Relaxed structures: P63/mmc Ti(0001) on I-42d CuBSe2(101)

11 cells of Ti(0001) on 3 of CuBSe2(101), with [1-100] along [010]; the film is strained by +3.9% and +2.3% in the plane and −2.1% along its normal. The learned potential PET-MAD placed the film on the substrate, for up to three pairs of terminations. DFT then relaxed up to 6 Å on each side of the interface, with the rest of the substrate held and the rest of the film rigid, and the same atoms of each slab alone.

The interface (B24Cu24Se48Ti55), relaxed in r2SCAN+rVV10:
151
Lattice="5.2733 0 0 -2.6367 16.4862 0 0 0 40.96" pbc="T T F"
Se 1.959 2.655 6.66
Se -0.678 8.151 6.66
Se 1.959 13.646 6.66
Cu 0.083 1.523 6.93
Cu 2.72 7.018 6.93
Cu 0.083 12.514 6.93
Cu 0.25 3.924 7.712
Cu 2.887 9.419 7.712
Cu 0.25 14.914 7.712
Se 3.881 0.511 8.261
Se 1.244 6.006 8.261
Se -1.393 11.502 8.261
B 2.577 2.156 8.56
B -0.06 7.652 8.56
B 2.577 13.147 8.56
Se 3.709 3.82 9.189
Se 1.072 9.315 9.189
Se -1.564 14.811 9.189
B 0.003 0.025 9.758
B 2.639 5.52 9.758
B 0.003 11.015 9.758
Se 1.303 1.599 10.125
Se 3.94 7.095 10.125
Se 1.303 12.59 10.125
Cu -0.002 3.41 10.915
Cu 2.634 8.906 10.915
Cu -0.002 14.401 10.915
Se 1.562 5.089 11.49
Se -1.075 10.585 11.49
Se 1.562 16.08 11.49
Cu 2.637 1.285 12.064
Cu 0 6.781 12.064
Cu 2.637 12.276 12.064
Se 3.955 3.092 12.856
Se 1.318 8.588 12.856
Se -1.318 14.083 12.856
B 2.637 4.666 13.221
B 0 10.161 13.221
B 2.637 15.656 13.221
Se 1.075 0.86 13.799
Se 3.712 6.356 13.799
Se 1.075 11.851 13.799
B 0 2.55 14.378
B 2.637 8.046 14.378
B 0 13.541 14.378
Se 1.318 4.124 14.743
Se -1.318 9.619 14.743
Se 1.318 15.115 14.743
Cu 2.637 0.435 15.534
Cu 0 5.931 15.534
Cu 2.637 11.426 15.534
Se 4.198 2.125 16.113
Se 1.562 7.621 16.113
Se -1.075 13.116 16.113
Cu 2.637 3.815 16.691
Cu 0 9.311 16.691
Cu 2.637 14.806 16.691
Se 1.318 0.127 17.483
Se 3.955 5.622 17.483
Se 1.318 11.118 17.483
B 0 1.7 17.848
B 2.637 7.196 17.848
B 0 12.691 17.848
Se 1.075 3.39 18.426
Se 3.712 8.886 18.426
Se 1.075 14.381 18.426
B -0.016 5.085 18.976
B 2.616 10.58 18.975
B 0.005 16.078 18.994
Se 3.953 1.158 19.388
Se 1.304 6.652 19.351
Se -1.35 12.153 19.351
Cu 2.62 2.964 20.234
Cu 0.019 8.459 20.163
Cu 2.692 14.001 20.174
Se 4.195 4.71 20.688
Se 1.519 10.214 20.677
Se -0.987 15.673 20.754
Cu 0.013 0.821 21.302
Cu 2.613 6.386 21.275
Cu -0.119 11.862 21.319
Se 3.905 8.168 22.076
Se 1.328 13.537 22.066
Se 1.205 2.632 22.206
B 0.123 4.338 22.3
B 2.664 9.734 22.283
B 0.204 15.195 22.419
Se 1.166 5.897 23.088
Se 3.897 0.291 23.214
Se -1.687 11.395 23.158
Se 1.403 9.139 23.779
B 1.849 12.57 23.81
Se 4.085 4.075 23.876
Se -1.172 14.749 23.872
B 4.018 7.699 24.046
B 1.014 2.302 24.259
Ti 3.01 1.963 24.994
Ti 0.354 0.386 25.282
Ti 2.306 4.982 25.294
Ti -0.318 6.207 25.31
Ti -0.091 12.513 25.327
Ti -0.443 9.483 25.389
Ti 2.261 11.024 25.4
Ti 2.498 7.924 25.641
Ti 2.539 13.924 25.622
Ti 0.213 15.617 25.692
Ti 0.061 3.307 25.907
Ti 3.789 0.688 27.594
Ti 0.57 7.986 27.585
Ti 0.735 10.928 27.607
Ti -1.756 12.386 27.646
Ti 1.125 1.714 27.732
Ti 3.273 3.543 27.688
Ti 0.888 5.132 27.718
Ti 3.487 6.353 27.687
Ti 3.377 9.541 27.723
Ti 0.784 13.815 27.706
Ti -1.859 15.411 27.718
Ti 5.181 0.465 29.926
Ti 2.544 1.964 29.926
Ti -0.093 3.462 29.926
Ti 2.544 4.961 29.926
Ti -0.093 6.46 29.926
Ti 2.544 7.959 29.926
Ti -0.093 9.457 29.926
Ti 2.544 10.956 29.926
Ti -0.093 12.455 29.926
Ti 2.544 13.954 29.926
Ti -0.093 15.453 29.926
Ti 3.478 0.462 32.234
Ti 0.841 1.961 32.234
Ti 3.478 3.46 32.234
Ti 0.841 4.958 32.234
Ti 3.478 6.457 32.234
Ti 0.841 7.956 32.234
Ti 3.478 9.455 32.234
Ti 0.841 10.954 32.234
Ti -1.796 12.452 32.234
Ti 0.841 13.951 32.234
Ti -1.796 15.45 32.234
Ti -0.072 0.46 34.36
Ti 2.564 1.959 34.36
Ti -0.072 3.458 34.36
Ti 2.564 4.957 34.36
Ti -0.072 6.455 34.36
Ti 2.565 7.954 34.36
Ti -0.072 9.453 34.36
Ti 2.565 10.951 34.36
Ti -0.072 12.45 34.36
Ti 2.564 13.949 34.36
Ti -0.072 15.448 34.36

The strained slab of P63/mmc Ti(0001) alone (Ti55), relaxed in r2SCAN+rVV10:
55
Lattice="5.2733 0 0 -2.6367 16.4862 0 0 0 22.4" pbc="T T F"
Ti -0.052 0.45 6.799
Ti 2.586 1.949 6.796
Ti -0.052 3.447 6.8
Ti 2.586 4.946 6.798
Ti -0.053 6.446 6.799
Ti 2.585 7.943 6.8
Ti -0.05 9.442 6.795
Ti 2.583 10.942 6.802
Ti -0.052 12.44 6.8
Ti 2.587 13.94 6.794
Ti -0.052 15.437 6.801
Ti 3.492 0.454 8.905
Ti 0.857 1.949 8.905
Ti 3.491 3.449 8.905
Ti 0.857 4.948 8.906
Ti 3.49 6.444 8.906
Ti 0.855 7.947 8.904
Ti 3.495 9.443 8.906
Ti 0.853 10.94 8.905
Ti -1.783 12.445 8.905
Ti 0.861 13.939 8.906
Ti -1.784 15.436 8.905
Ti -0.068 0.451 11.205
Ti 2.568 1.95 11.205
Ti -0.068 3.448 11.205
Ti 2.568 4.947 11.205
Ti -0.068 6.446 11.205
Ti 2.568 7.945 11.205
Ti -0.068 9.443 11.205
Ti 2.568 10.942 11.205
Ti -0.068 12.441 11.205
Ti 2.568 13.94 11.205
Ti -0.068 15.438 11.205
Ti 3.502 0.448 13.513
Ti 0.865 1.947 13.513
Ti 3.502 3.446 13.513
Ti 0.865 4.944 13.513
Ti 3.502 6.443 13.513
Ti 0.865 7.942 13.513
Ti 3.502 9.441 13.513
Ti 0.865 10.939 13.513
Ti -1.771 12.438 13.513
Ti 0.865 13.937 13.513
Ti -1.771 15.436 13.513
Ti -0.048 0.446 15.639
Ti 2.589 1.945 15.639
Ti -0.048 3.443 15.639
Ti 2.589 4.942 15.639
Ti -0.048 6.441 15.639
Ti 2.589 7.94 15.639
Ti -0.048 9.438 15.639
Ti 2.589 10.937 15.639
Ti -0.048 12.436 15.639
Ti 2.589 13.935 15.639
Ti -0.048 15.434 15.639

The interface (B24Cu24Se48Ti55), relaxed in r2SCAN+rVV10:
151
Lattice="5.2733 0 0 -2.6367 16.4862 0 0 0 40.96" pbc="T T F"
Se 3.919 0.525 6.509
Se 1.282 6.02 6.509
Se -1.355 11.516 6.509
Se 3.727 3.812 7.207
Se 1.09 9.307 7.207
Se -1.547 14.803 7.207
B 2.926 1.992 7.393
B 0.29 7.487 7.393
B 2.926 12.983 7.393
B 2.629 5.412 7.927
B -0.008 10.907 7.927
B 2.629 16.403 7.927
Se 1.237 1.632 8.322
Se 3.874 7.128 8.322
Se 1.237 12.623 8.322
Cu -0.058 3.471 9.055
Cu 2.579 8.966 9.055
Cu -0.058 14.462 9.055
Se 1.568 5.069 9.681
Se -1.069 10.565 9.681
Se 1.568 16.06 9.681
Cu 2.64 1.29 10.214
Cu 0.004 6.785 10.214
Cu 2.64 12.281 10.214
Se 3.953 3.096 11.03
Se 1.316 8.592 11.03
Se -1.321 14.087 11.03
B 2.634 4.658 11.406
B -0.002 10.153 11.406
B 2.634 15.649 11.406
Se 1.075 0.86 11.973
Se 3.712 6.356 11.973
Se 1.075 11.851 11.973
B 0 2.55 12.552
B 2.637 8.046 12.552
B 0 13.541 12.552
Se 1.318 4.124 12.917
Se -1.318 9.619 12.917
Se 1.318 15.115 12.917
Cu 2.637 0.435 13.708
Cu 0 5.931 13.708
Cu 2.637 11.426 13.708
Se 4.198 2.125 14.287
Se 1.562 7.621 14.287
Se -1.075 13.116 14.287
Cu 2.637 3.815 14.865
Cu 0 9.311 14.865
Cu 2.637 14.806 14.865
Se 1.318 0.127 15.657
Se 3.955 5.622 15.657
Se 1.318 11.118 15.657
B 0 1.7 16.022
B 2.637 7.196 16.022
B 0 12.691 16.022
Se 1.075 3.39 16.6
Se 3.712 8.886 16.6
Se 1.075 14.381 16.6
B 0 5.08 17.178
B 2.637 10.576 17.178
B 0 16.071 17.178
Se 3.955 1.159 17.543
Se 1.318 6.654 17.543
Se -1.318 12.149 17.543
Cu 2.637 2.965 18.335
Cu 0 8.461 18.335
Cu 2.637 13.956 18.335
Se 4.218 4.657 18.932
Se 1.572 10.162 18.871
Se -1.077 15.659 18.882
Cu -0.037 0.823 19.514
Cu 2.56 6.283 19.54
Cu -0.065 11.779 19.504
Se 3.916 8.099 20.235
Se 1.258 13.584 20.226
Se 1.312 2.605 20.322
B 2.654 9.723 20.572
B -0.012 15.202 20.593
B 0.016 4.229 20.673
Se 3.758 0.328 21.3
Se -1.553 11.373 21.304
Se 1.077 5.907 21.381
B -0.012 7.678 21.738
B 2.58 13.07 21.733
B 2.682 2.043 21.795
Se 1.211 9.325 21.956
Se -1.491 14.75 22
Se 3.877 3.736 22.12
Cu 2.164 5.323 23.561
Cu -0.609 10.855 23.591
Se 1.66 12.735 23.609
Cu 1.946 15.924 23.589
Se -0.782 7.644 23.706
Se 2.12 1.561 23.814
Cu 0.265 3.554 23.803
Cu 2.56 9.366 23.846
Cu -0.15 14.418 23.826
Ti 3.37 3.647 25.444
Ti -1.47 12.613 25.476
Ti 1.048 8.108 25.568
Ti 1.216 10.983 25.569
Ti -1.494 15.695 25.58
Ti 3.707 0.657 25.66
Ti 3.446 6.475 25.668
Ti 0.81 2.29 25.845
Ti 0.821 5.135 25.753
Ti -1.405 9.634 25.834
Ti 1.219 14.279 25.771
Ti 0.159 12.56 27.73
Ti 2.755 2.182 27.811
Ti 2.663 5.042 27.848
Ti 0.064 6.786 27.812
Ti 2.682 8.1 27.835
Ti 2.82 11.263 27.82
Ti 2.951 14.122 27.79
Ti 0.134 0.529 27.851
Ti -0.148 3.698 27.876
Ti 0.289 9.649 27.869
Ti 0.11 15.679 27.877
Ti 3.666 0.658 30.094
Ti 1.03 2.156 30.094
Ti 3.666 3.655 30.094
Ti 1.03 5.154 30.094
Ti 3.666 6.653 30.094
Ti 1.03 8.152 30.094
Ti 3.666 9.65 30.094
Ti 1.03 11.149 30.094
Ti -1.607 12.648 30.094
Ti 1.03 14.146 30.094
Ti -1.607 15.645 30.094
Ti 0.096 0.655 32.402
Ti 2.733 2.154 32.402
Ti 0.096 3.652 32.402
Ti 2.733 5.151 32.402
Ti 0.096 6.65 32.402
Ti 2.733 8.149 32.402
Ti 0.096 9.648 32.402
Ti 2.733 11.146 32.402
Ti 0.096 12.645 32.402
Ti 2.733 14.144 32.402
Ti 0.096 15.643 32.402
Ti 3.646 0.653 34.528
Ti 1.009 2.152 34.528
Ti 3.646 3.651 34.528
Ti 1.009 5.149 34.528
Ti 3.646 6.648 34.528
Ti 1.009 8.147 34.528
Ti 3.646 9.646 34.528
Ti 1.009 11.144 34.528
Ti -1.627 12.643 34.528
Ti 1.009 14.142 34.528
Ti -1.627 15.64 34.528
